Relaxed structures: amorphous SiO2/HfO2 with an oxide layer of 75% Dy and 25% V

Each slab has the added oxide between SiO2 below and HfO2 above. Learned potentials melted, quenched and relaxed it. DFT then relaxed only its middle, for up to 12 steps.

A slab (Dy6Hf24O110Si24V2), relaxed in r2SCAN:
166
Lattice="10.5 0 0 0 10.5 0 0 0 29" pbc="T T F"
O 9.397 2.346 5.04
O 8.346 4.826 5.047
O 0.727 4.237 5.073
Si 9.644 3.925 5.441
O 1.41 1.772 5.509
O 10.32 10.194 5.53
O 3.377 3.662 5.717
O 6.551 6.678 5.653
Si 10.37 1.303 5.826
Si 1.814 3.294 5.92
O 2.364 9.515 6.034
Si 7.235 5.285 6.163
O 6.019 4.172 6.308
O 4.699 8.564 6.258
Si 0.819 9.331 6.485
O 4.219 6.012 6.578
Si 5.361 7.169 6.645
Si 4.443 4.417 6.701
O 0.429 7.787 6.814
O 9.6 4.135 7.028
Si 3.451 9.07 7.163
O 9.992 1.498 7.407
O 1.483 3.366 7.518
O 7.773 5.666 7.673
O 2.749 7.837 8
O 0.869 9.965 7.985
Si 0.24 4.218 8.147
O 4.112 3.984 8.225
Si 1.226 7.245 8.162
O 5.928 7.349 8.173
O 4.053 10.207 8.166
O 0.948 5.666 8.258
Si 10.428 0.563 8.661
Si 6.939 6.337 8.92
O 9.002 0.053 9.322
O 6.202 0.333 9.378
O 10.221 3.792 9.597
O 6.041 5.207 9.592
O 0.71 7.742 9.604
Si 4.634 10.469 9.614
Si 4.822 4.181 9.712
O 0.883 1.257 9.76
O 7.68 7.131 10.123
Si 7.618 0.19 10.171
O 3.594 1.044 10.256
O 4.557 9.107 10.45
O 5.558 2.981 10.528
O 3.661 4.747 10.66
Si 2.071 0.761 10.77
O 1.901 9.655 10.886
Si 1.36 8.157 11.014
O 7.688 1.527 11.069
Si 10.302 4.284 11.136
O 2.871 7.177 11.218
O 7.455 9.471 11.23
O 1.226 5.013 11.486
Si 7.246 7.863 11.527
O 9.168 5.256 11.633
Si 6.468 2.391 11.728
Si 4.253 8.188 11.719
Si 2.752 5.479 11.751
O 5.683 7.426 11.895
O 10.087 2.939 12.1
O 1.867 1.515 12.165
O 0.417 7.851 12.202
O 5.466 1.462 12.621
O 7.332 3.371 12.714
O 8.104 7.745 12.891
O 3.646 8.884 12.983
Si 8.857 3.125 13.254
O 3.162 5.432 13.258
V 0.548 1.43 13.413
Dy 9.835 6.401 13.364
O 0.367 10.264 13.667
O 9.062 1.597 13.812
Dy 8.637 9.847 13.988
O 9.475 4.226 14.25
V 5.341 0.962 14.337
O 6.509 10.282 14.521
O 1.201 2.084 14.69
O 1.419 7.415 14.72
O 3.891 0.329 14.831
Hf 2.709 8.954 14.816
O 5.732 2.407 15.23
Dy 2.84 5.749 15.411
O 8.961 6.63 15.392
O 4.044 7.715 15.584
O 7.409 4.366 15.918
O 4.833 4.876 16.042
O 8.832 9.316 15.979
Si 5.989 3.711 16.189
O 0.92 5.156 16.214
Dy 6.132 7.192 16.173
O 1.491 9.637 16.249
Hf 9.342 4.807 16.301
Dy 10.475 7.891 16.437
O 6.061 8.717 17.632
O 5.842 3.301 17.736
O 10.003 3.646 17.812
O 9.838 6.238 17.91
O 3.023 0.956 18.025
O 9.948 0.981 17.994
O 2.811 3.687 18.048
O 6.107 6.125 17.994
O 2.919 6.188 17.962
Dy 8.128 10.147 18.029
O 6.233 0.761 18.132
Hf 1.196 10.416 18.132
Hf 1.122 4.817 18.35
Hf 4.527 4.764 18.426
O 10.451 8.804 18.495
Hf 4.577 10.084 18.531
O 2.68 9.008 18.615
Hf 9.708 2.328 19.524
O 8.007 3.329 19.549
O 8.032 8.537 19.452
Hf 6.412 2.21 19.577
Hf 2.84 2.257 19.611
Hf 9.622 7.277 19.64
Hf 2.999 7.381 19.638
Hf 6.401 7.374 19.566
O 1.043 3.407 19.834
O 4.612 3.365 19.889
O 4.753 8.565 19.885
O 1.215 0.808 20.023
O 8.124 0.853 20.037
O 1.113 6.307 19.961
O 4.544 0.81 20.108
O 4.565 6.044 20.064
O 8.037 6.135 20.133
O 2.846 2.009 21.715
O 6.346 2.01 21.716
O 9.84 2.013 21.718
O 2.845 7.26 21.728
O 6.346 7.263 21.729
O 9.838 7.264 21.73
O 2.848 4.735 21.919
O 6.349 4.736 21.921
O 9.848 4.737 21.923
O 2.847 9.982 21.913
O 6.348 9.982 21.916
O 9.847 9.984 21.916
Hf 1.097 0.598 22.199
Hf 4.599 0.597 22.199
Hf 8.097 0.6 22.201
Hf 1.097 5.85 22.213
Hf 4.599 5.849 22.212
Hf 8.097 5.853 22.216
Hf 2.848 3.26 23.302
Hf 6.349 3.26 23.304
Hf 9.848 3.261 23.305
Hf 2.847 8.516 23.308
Hf 6.347 8.515 23.311
Hf 9.846 8.517 23.311
O 1.096 1.967 23.67
O 4.597 1.966 23.671
O 8.096 1.967 23.676
O 1.101 4.408 23.736
O 4.598 4.407 23.735
O 8.099 4.408 23.737
O 1.095 7.221 23.683
O 4.596 7.22 23.684
O 8.095 7.221 23.691
O 1.098 9.663 23.73
O 4.596 9.662 23.731
O 8.098 9.664 23.733

A slab (Dy6Hf24O110Si24V2), relaxed in r2SCAN:
166
Lattice="10.5 0 0 0 10.5 0 0 0 29" pbc="T T F"
O 9.19 0.723 5.142
O 6.332 1.3 5.122
O 3.861 0.31 5.285
O 1.359 10.039 5.368
O 3.289 8.157 5.549
O 3.444 5.372 5.701
Si 7.74 1.018 5.896
Si 2.856 9.693 5.931
Si 10.483 0.13 6.014
Si 4.929 1.329 5.976
O 4.402 2.863 6.056
Si 3.821 6.833 6.328
O 5.456 6.79 6.345
O 7.414 4.981 6.615
O 1.947 3.514 6.701
Si 3.469 4.04 6.651
O 8.003 7.577 6.711
O 7.447 10.14 6.678
O 9.841 3.925 6.849
O 0.426 1.409 6.884
O 7.867 2.301 6.883
O 9.927 9.384 6.887
Si 6.879 6.454 7.04
Si 0.567 2.962 7.275
Si 8.284 3.799 7.31
Si 8.409 9.022 7.316
O 5.157 0.792 7.509
O 3.045 9.826 7.561
O 3.082 6.84 7.806
O 3.98 4.497 8.156
O 5.314 8.679 8.329
Si 4.472 10.071 8.335
O 6.716 6.516 8.659
O 0.556 2.949 8.893
O 8.104 3.951 8.902
O 8.279 9.181 8.908
Si 3.434 5.815 8.989
Si 5.711 7.525 9.415
O 3.19 2.252 9.54
O 4.471 6.64 9.939
O 4.19 10.264 9.944
Si 1.573 2.256 9.976
O 2.19 5.468 9.957
O 6.043 2.838 10.092
O 1.06 0.736 10.322
Si 7.639 3.252 10.27
Si 7.941 8.868 10.441
Si 4.483 2.672 10.532
O 8.533 1.927 10.564
O 6.464 8.221 10.646
O 9.004 7.749 10.821
O 4.076 4.116 11.123
O 1.591 3.264 11.276
Si 2.525 4.596 11.296
O 7.992 4.357 11.412
O 7.932 10.083 11.508
Si 4.029 0.024 11.575
O 4.421 1.591 11.746
Si 0.867 10.343 11.713
Si 8.545 1.066 11.962
O 0.535 8.722 12.004
O 2.463 10.245 12.139
Si 9.749 7.644 12.249
O 10.108 6.039 12.291
O 10.114 0.656 12.393
O 4.826 9.562 12.548
Si 9.086 4.771 12.584
O 2.573 5.519 12.619
O 7.58 1.756 13.014
O 10.005 3.513 12.988
Dy 3.266 8.011 13.444
O 8.821 7.997 13.491
O 8.107 5.097 13.822
O 5.164 7.384 13.833
Dy 6.782 8.789 13.853
Si 3.073 4.925 14.136
Dy 6.592 3.462 14.198
O 4.625 4.451 14.212
O 2.112 3.711 14.492
Hf 0.338 2.857 14.643
O 1.362 1.016 14.823
O 2.958 6.305 14.964
O 9.297 1.483 15.183
O 2.836 9.169 15.269
O 7.147 10.242 15.492
V 1.488 10.111 15.744
Dy 8.554 6.077 15.816
Dy 5.131 6.299 15.777
O 6.941 7.583 15.753
O 0.086 9.19 15.832
O 10.144 4.108 15.947
O 6.772 2.246 16.006
O 6.777 4.797 15.997
V 8.036 1.062 16.163
O 1.692 10.408 17.48
O 8.644 10.406 17.54
O 4.8 7.632 17.633
Dy 6.752 8.975 17.621
O 8.523 2.424 17.722
O 4.796 5.023 17.66
O 8.804 7.632 17.669
O 4.895 10.242 17.691
O 1.529 2.547 17.771
O 8.572 5.012 17.793
O 1.566 5.051 17.809
O 4.923 2.57 17.919
Hf 6.683 3.758 17.86
O 1.537 7.894 17.9
Hf 10.291 8.991 18.028
Hf 10.335 3.881 18.053
Hf 3.325 9.051 18.144
Hf 3.212 3.83 18.251
Hf 5.069 1.086 19.27
Hf 1.514 1.221 19.311
Hf 8.499 1.16 19.327
Hf 1.511 6.424 19.331
Hf 5.017 6.394 19.305
Hf 8.49 6.402 19.327
O 6.823 0.035 19.364
O 10.342 0.006 19.395
O 6.695 5.215 19.351
O 3.201 0.018 19.547
O 10.283 5.299 19.563
O 6.767 7.725 19.641
O 6.824 2.543 19.71
O 10.275 2.559 19.731
O 3.268 5.274 19.674
O 3.184 2.55 19.808
O 3.338 7.821 19.772
O 10.238 7.823 19.766
O 1.522 1.403 21.422
O 5.018 1.404 21.424
O 8.521 1.404 21.424
O 1.522 6.654 21.427
O 5.019 6.653 21.428
O 8.518 6.655 21.427
O 1.519 3.925 21.615
O 5.02 3.926 21.62
O 8.52 3.926 21.618
O 1.519 9.175 21.618
O 5.023 9.178 21.617
O 8.519 9.175 21.621
Hf 3.269 2.808 21.908
Hf 6.769 2.809 21.908
Hf 10.27 2.808 21.908
Hf 3.271 8.058 21.911
Hf 6.768 8.057 21.914
Hf 10.27 8.058 21.912
Hf 1.52 0.142 23.004
Hf 5.021 0.142 23.006
Hf 8.52 0.141 23.007
Hf 1.52 5.391 23.006
Hf 5.019 5.392 23.009
Hf 8.52 5.392 23.007
O 3.268 1.432 23.381
O 6.771 1.426 23.375
O 10.27 1.428 23.377
O 3.267 4.24 23.435
O 6.771 4.237 23.437
O 10.27 4.238 23.435
O 3.269 6.682 23.383
O 6.767 6.677 23.383
O 10.27 6.679 23.381
O 3.271 9.492 23.434
O 6.769 9.486 23.442
O 10.271 9.488 23.439

A slab (Dy6Hf24O110Si24V2), relaxed in r2SCAN:
166
Lattice="10.5 0 0 0 10.5 0 0 0 29" pbc="T T F"
O 3.067 4.83 5.083
O 5.625 4.54 5.203
O 4.667 7.1 5.151
O 2.52 8.545 5.278
O 5.421 1.825 5.463
O 1.335 2.779 5.492
O 0.708 10.421 5.535
Si 4.436 5.567 5.597
O 0.04 7.7 5.612
O 4.965 9.688 5.595
O 9.241 5.176 5.723
Si 4.02 8.399 5.887
O 3.071 0.876 5.984
O 7.597 3.036 5.962
Si 1.106 8.886 5.995
Si 1.522 1.25 6.098
Si 5.995 3.208 6.067
Si 2.011 4.146 6.125
Si 4.64 0.647 6.229
Si 10.241 6.297 6.39
O 1.077 5.396 6.579
Si 8.636 4.002 6.692
O 4.352 5.691 7.217
O 9.753 3.099 7.433
O 2.792 3.655 7.478
O 3.855 8.33 7.517
O 1.115 1.322 7.643
O 5.402 3.393 7.592
O 1.316 8.785 7.622
O 5.012 0.699 7.813
O 7.817 4.798 7.849
O 9.558 6.74 7.81
Si 4.153 4.334 8.076
Si 10.461 2.067 8.451
Si 2.661 8.774 8.539
Si 8.626 5.834 8.778
O 5.954 8.777 8.977
O 9.165 1.217 9.144
Si 5.228 10.252 9.097
O 3.592 9.893 9.413
O 3.917 4.618 9.604
O 7.705 6.878 9.623
O 2.256 7.611 9.584
O 0.816 2.697 9.66
O 9.549 5.027 9.837
O 6.412 0.605 9.892
Si 6.415 7.732 10.108
Si 7.978 1.094 10.326
O 5.369 6.569 10.509
Si 4.252 5.507 10.893
O 7.816 2.495 11.091
Si 1.258 2.643 11.217
Si 1.938 7.368 11.158
Si 10.228 5.25 11.293
O 2.914 2.63 11.37
O 0.448 6.705 11.389
O 8.435 10.364 11.38
O 6.515 8.574 11.49
O 2.987 6.18 11.585
O 0.776 4.118 11.745
O 4.916 4.374 11.888
O 0.621 1.451 12.033
O 2.009 8.702 11.97
O 9.056 5.288 12.403
Si 7.471 9.544 12.406
Si 3.946 3.101 12.504
Dy 7.198 3.999 12.451
O 5.18 2.153 12.913
Dy 1.269 10.249 13.148
O 6.641 0.112 13.305
O 7.997 8.43 13.464
O 3.152 3.733 13.735
O 3.013 0.557 13.855
Si 6.182 1.485 14.037
Dy 9.257 6.792 14.114
O 7.264 2.69 14.205
O 4.369 5.881 14.244
O 7.32 5.494 14.274
Dy 5.915 7.412 14.505
O 0.31 8.656 14.594
O 4.239 8.611 14.779
V 3.826 4.625 15.166
O 9.064 0.11 15.367
Hf 3.88 10.333 15.434
O 5.537 1.093 15.476
O 5.314 4.04 15.715
Dy 0.662 3.926 15.837
Hf 7.633 4.143 15.84
O 9.263 2.957 15.869
O 9.464 5.5 15.865
V 9.854 9.274 15.911
O 2.607 2.96 15.976
O 2.37 5.552 15.96
O 8.876 7.916 16.267
O 2.239 0.341 16.515
O 6.101 7.057 16.508
Si 2.371 1.823 17.097
Dy 9.17 1.393 17.405
O 7.183 2.705 17.4
O 10.441 9.924 17.451
O 4.612 10.067 17.495
O 0.868 2.275 17.651
O 7.546 5.238 17.736
O 7.42 0.048 17.809
O 0.511 4.871 17.818
Hf 5.767 1.245 17.923
O 4.05 4.922 17.935
Hf 2.289 6.078 17.934
Hf 9.414 6.306 17.907
O 3.757 2.002 17.994
Hf 5.507 6.414 18.195
O 0.761 7.411 18.232
O 3.657 7.486 18.335
O 8.923 7.928 19.034
Hf 4.123 9.24 19.22
O 9.191 2.685 19.262
Hf 7.478 3.834 19.299
O 5.935 8.022 19.323
Hf 0.34 9.129 19.278
Hf 0.524 3.575 19.435
Hf 7.518 9.309 19.36
O 5.767 2.636 19.478
Hf 3.907 3.558 19.451
O 2.206 9.877 19.622
O 9.261 5.231 19.733
O 5.705 0.048 19.787
O 2.222 5.188 19.78
O 5.867 5.182 19.838
O 9.299 10.392 19.827
O 2.197 2.637 19.884
O 0.502 4.027 21.454
O 3.999 4.025 21.456
O 7.499 4.026 21.454
O 0.501 9.277 21.452
O 3.999 9.275 21.453
O 7.501 9.276 21.451
O 0.502 1.304 21.647
O 4.002 1.303 21.648
O 7.5 1.303 21.646
O 0.502 6.554 21.648
O 7.502 6.553 21.646
O 4.001 6.552 21.651
Hf 2.251 0.19 21.937
Hf 5.75 0.19 21.936
Hf 9.251 0.191 21.936
Hf 2.25 5.439 21.939
Hf 5.751 5.439 21.939
Hf 9.252 5.44 21.938
Hf 0.502 2.775 23.037
Hf 4.001 2.775 23.038
Hf 7.501 2.775 23.037
Hf 0.501 8.027 23.037
Hf 4.002 8.025 23.038
Hf 7.502 8.026 23.035
O 2.248 4.07 23.414
O 5.751 4.071 23.413
O 9.251 4.069 23.41
O 2.249 9.321 23.411
O 5.752 9.321 23.41
O 9.249 9.32 23.408
O 2.252 1.628 23.462
O 5.751 1.63 23.461
O 9.251 1.628 23.46
O 2.251 6.879 23.463
O 5.753 6.881 23.461
O 9.251 6.879 23.462

A slab (Dy6Hf24O110Si24V2), relaxed in r2SCAN:
166
Lattice="10.5 0 0 0 10.5 0 0 0 30" pbc="T T F"
O 4.816 9.271 5.486
O 5.303 1.534 5.612
O 2.946 6.941 5.709
O 7.318 10.379 5.697
O 1.127 8.597 5.8
O 5.71 4.229 5.913
Si 5.718 0.02 6.06
O 1.994 0.681 6.129
O 5.503 6.865 6.194
Si 4.252 7.87 6.202
O 0.053 6.23 6.276
O 7.854 5.862 6.412
Si 1.434 7.113 6.395
O 9.991 10.393 6.403
Si 5.011 2.874 6.494
O 3.381 3.003 6.46
O 0.699 2.908 6.57
Si 1.025 9.971 6.628
Si 8.499 0.38 6.709
O 8.59 2.023 6.687
Si 6.28 5.552 6.7
Si 2.096 2.129 6.885
Si 9.253 5.872 7.244
Si 9.8 2.844 7.417
O 5.594 0.103 7.683
O 3.852 8.416 7.669
O 9.397 4.352 7.783
O 5.571 2.79 8.039
O 1.685 7.072 8.014
O 1.512 9.627 8.159
O 8.112 10.235 8.152
O 6.005 5.307 8.301
O 2.183 1.842 8.49
O 9.069 6.907 8.508
Si 2.499 8.381 8.55
O 10.091 1.973 8.753
Si 6.66 10.375 8.865
Si 5.738 3.947 9.178
Si 0.981 1.818 9.595
O 6.266 9.001 9.563
O 6.903 1.04 10.037
O 6.984 3.656 10.114
O 4.401 4.079 10.083
Si 9.179 6.774 10.151
O 2.75 8.3 10.171
O 0.915 3.279 10.322
O 1.03 0.556 10.574
O 9.544 5.232 10.559
O 7.686 7.076 10.736
O 10.238 7.823 10.757
Si 7.413 2.321 10.919
Si 6.569 8.22 10.939
Si 10.099 3.827 11.108
O 8.991 2.613 11.188
O 5.147 7.484 11.249
Si 3.571 7.481 11.398
O 3.138 5.934 11.451
Si 3.907 4.505 11.562
Dy 0.967 9.247 11.632
O 6.918 9.237 12.117
O 2.858 3.465 12.182
O 6.692 2.339 12.389
O 0.219 4.033 12.59
O 5.171 4.515 12.585
O 2.929 8.293 12.653
Si 1.566 3.317 13.125
O 1.326 1.665 13.242
Si 5.91 3.332 13.429
O 3.495 10.486 13.924
O 1.069 9.712 14.029
O 9.115 8.498 14.097
Si 1.994 0.554 14.214
O 5.173 7.918 14.17
Dy 7.086 9.083 14.15
O 4.897 2.453 14.309
O 6.915 4.109 14.468
V 3.675 8.481 14.516
O 1.722 3.784 14.64
O 9.43 3.718 15.163
O 2.839 7.168 15.178
O 6.498 0.263 15.469
Hf 10.172 9.26 15.458
Hf 4.627 0.956 15.562
O 9.633 0.624 15.741
O 2.011 1.162 15.713
Si 7.972 4.11 15.672
Hf 0.469 2.693 15.876
O 4.042 9.371 16.07
O 8.002 5.634 16.422
O 8.272 8.543 16.656
O 7.6 3.066 16.896
Dy 1.88 6.234 16.869
O 0.639 8.153 16.914
O 1.319 4.127 17.017
Dy 7.909 0.708 17.137
O 4.672 1.848 17.247
O 5.963 7.286 17.188
V 7.587 7.113 17.323
O 10.037 2.603 17.732
Dy 4.543 8.819 18.252
O 6.317 10.075 18.463
O 9.921 10.317 18.511
O 2.901 4.996 18.641
O 2.551 7.512 18.638
Dy 4.478 3.358 18.681
O 9.871 5.11 18.655
Hf 1.025 9.085 18.712
O 2.773 10.142 18.659
Hf 8.411 3.57 18.776
O 6.456 4.436 18.865
Hf 0.977 3.697 18.953
O 7.878 6.952 19.101
O 7.793 1.71 19.313
O 2.414 2.428 19.416
O 4.867 7.198 19.828
O 0.266 7.825 20.02
O 10.002 2.783 20.137
Hf 6.331 0.484 20.203
Hf 9.693 0.811 20.235
O 4.857 1.87 20.174
Hf 6.323 5.863 20.223
Hf 3.072 6.215 20.177
Hf 3.051 0.771 20.275
Hf 9.791 6.199 20.295
O 1.115 5.13 20.651
O 4.603 9.906 20.735
O 1.083 10.402 20.669
O 4.567 4.852 20.765
O 8.15 4.907 20.773
O 8.129 10.143 20.841
O 2.862 0.826 22.4
O 6.357 0.822 22.401
O 9.862 0.821 22.406
O 2.864 6.075 22.408
O 6.359 6.072 22.41
O 9.859 6.071 22.41
O 2.856 3.549 22.602
O 6.358 3.547 22.602
O 9.862 3.544 22.601
O 2.858 8.8 22.605
O 6.36 8.794 22.6
O 9.859 8.796 22.597
Hf 1.109 4.66 22.895
Hf 4.608 4.662 22.895
Hf 8.111 4.661 22.893
Hf 1.108 9.912 22.887
Hf 4.611 9.909 22.888
Hf 8.109 9.91 22.887
Hf 2.859 2.072 23.987
Hf 6.357 2.074 23.985
Hf 9.86 2.075 23.988
Hf 2.859 7.325 23.992
Hf 6.36 7.323 23.992
Hf 9.86 7.327 23.989
O 1.117 0.779 24.36
O 4.611 0.779 24.36
O 8.102 0.782 24.357
O 1.107 3.219 24.42
O 4.605 3.219 24.416
O 8.111 3.221 24.413
O 1.115 6.032 24.364
O 4.609 6.029 24.37
O 8.111 6.031 24.366
O 1.105 8.472 24.414
O 4.611 8.469 24.413
O 8.11 8.473 24.413

A slab (Dy6Hf24O110Si24V2), relaxed in r2SCAN:
166
Lattice="10.5 0 0 0 10.5 0 0 0 29" pbc="T T F"
O 3.835 1.949 5.164
O 5.42 7.312 5.162
O 4.566 9.791 5.246
O 7.179 9.641 5.324
O 4.214 4.76 5.41
O 2.009 0.063 5.597
O 2.869 7.014 5.701
O 0.617 8.298 5.654
Si 5.799 8.831 5.729
O 9.753 10.49 5.655
Si 3.579 0.453 5.807
O 0.619 5.64 5.79
Si 4.319 6.324 5.906
O 7.817 1.751 6.013
Si 3.627 3.347 6.009
Si 8.202 0.136 6.136
O 2.006 3.444 6.187
Si 1.352 7.005 6.25
Si 0.658 9.84 6.152
O 9.778 3.491 6.298
Si 0.667 4.243 6.62
Si 8.435 2.931 6.997
O 5.976 8.555 7.321
O 3.978 0.544 7.385
O 4.425 3.103 7.405
O 7.401 4.099 7.52
O 4.625 6.351 7.508
O 8.092 10.269 7.73
O 0.725 9.852 7.761
O 1.272 7.04 7.883
Si 4.677 1.736 8.243
O 0.771 4.534 8.218
Si 5.634 7.336 8.334
O 8.822 2.155 8.364
O 6.238 1.427 8.568
Si 7.788 0.97 8.779
O 6.863 6.361 8.784
Si 7.262 4.805 8.995
Si 1.283 5.848 9.024
Si 0.932 9.633 9.339
O 4.951 8.144 9.544
O 3.849 1.815 9.642
O 2.765 5.833 9.691
O 2.483 9.316 9.701
O 6.222 3.946 9.866
O 8.624 4.874 9.857
O 10.477 8.451 9.952
O 0.318 0.402 10.154
O 8.076 0.399 10.231
O 0.374 5.896 10.351
Si 3.858 8.89 10.475
Si 9.46 0.501 11.067
Si 9.469 5.513 11.066
O 4.457 10.255 11.145
Si 4.131 1.382 11.178
Si 3.343 6.058 11.19
Si 5.777 3.986 11.446
O 4.595 5.115 11.421
O 3.54 7.657 11.513
Si 10.025 8.252 11.493
O 8.978 7.024 11.604
O 5.234 2.446 11.748
O 9.487 1.809 11.894
O 2.822 1.533 12.147
O 9.34 9.647 12.068
O 2.294 5.558 12.346
O 9.57 4.696 12.432
O 0.846 8.115 12.448
O 6.867 4.521 12.455
Dy 10.125 2.849 13.536
O 6.289 9.973 13.594
Si 2.559 1.221 13.727
O 1.735 10.292 13.806
Si 1.169 8.795 13.894
V 2.139 6.014 14.009
Dy 7.987 5.45 14.056
O 1.63 2.386 14.366
O 0.631 5.556 14.414
O 3.984 1.047 14.479
Dy 8.359 9.839 14.543
O 2.31 7.779 14.554
O 8.953 1.414 14.749
O 7.617 7.597 14.82
O 10.329 8.646 14.779
V 5.425 0.055 14.886
O 3.084 5.073 15.012
O 6.764 4.167 15.247
O 9.395 3.904 15.367
O 6.718 0.744 15.761
O 4.975 9.206 15.801
Hf 7.886 2.648 16.045
O 5.036 6.714 16.042
Dy 1.315 3.916 16.156
Dy 4.968 4.548 16.567
Hf 6.667 7.616 16.594
Hf 10.124 7.606 16.679
Dy 3.267 7.953 16.761
O 8.668 9.124 16.907
O 3.252 3.234 16.997
O 0.929 5.996 17.018
O 8.431 6.378 16.989
O 6.163 2.817 17.23
O 1.152 8.836 17.2
O 0.998 2.621 17.92
O 8.565 2.464 18.018
O 6.382 9.198 18.02
O 6.289 6.146 18.211
O 3.284 6.202 18.192
O 3.365 9.59 18.258
O 10.025 7.391 18.757
Hf 3.119 2.657 18.877
Hf 8.343 9.581 18.867
Hf 8.366 5.986 18.98
Hf 1.403 9.658 19.049
O 10.042 0.215 19.059
Hf 6.428 2.58 19.12
Hf 1.227 6.031 19.061
O 4.715 1.346 19.198
Hf 10.138 2.542 19.221
O 4.759 3.952 19.169
O 10.014 4.676 19.184
Hf 5.042 9.784 19.345
Hf 4.795 6.053 19.53
O 7.282 0.669 19.678
O 2.106 0.959 19.729
O 2.165 4.303 19.757
O 7.425 4.3 19.771
O 1.893 7.829 19.782
O 7.775 7.83 19.765
O 4.66 7.931 19.919
O 0.796 2.572 21.35
O 6.042 2.588 21.349
O 6.045 6.078 21.349
O 0.793 9.581 21.344
O 6.044 9.576 21.341
O 0.8 6.075 21.351
O 3.321 2.582 21.548
O 8.57 2.582 21.543
O 3.323 6.079 21.544
O 8.575 6.076 21.538
O 3.32 9.581 21.537
O 8.567 9.578 21.548
Hf 2.205 0.83 21.83
Hf 7.458 0.83 21.83
Hf 2.208 4.33 21.836
Hf 7.454 4.331 21.833
Hf 2.208 7.831 21.828
Hf 7.457 7.825 21.83
Hf 4.791 2.582 22.934
Hf 10.042 2.577 22.932
Hf 4.793 6.081 22.934
Hf 10.041 6.076 22.931
Hf 4.791 9.58 22.925
Hf 10.044 9.577 22.929
O 0.835 0.825 23.304
O 6.084 0.832 23.297
O 0.834 4.326 23.306
O 6.085 4.333 23.308
O 0.835 7.832 23.298
O 6.085 7.831 23.301
O 3.644 0.829 23.356
O 8.895 0.831 23.357
O 3.644 4.333 23.365
O 8.893 4.33 23.36
O 3.644 7.834 23.355
O 8.895 7.823 23.357
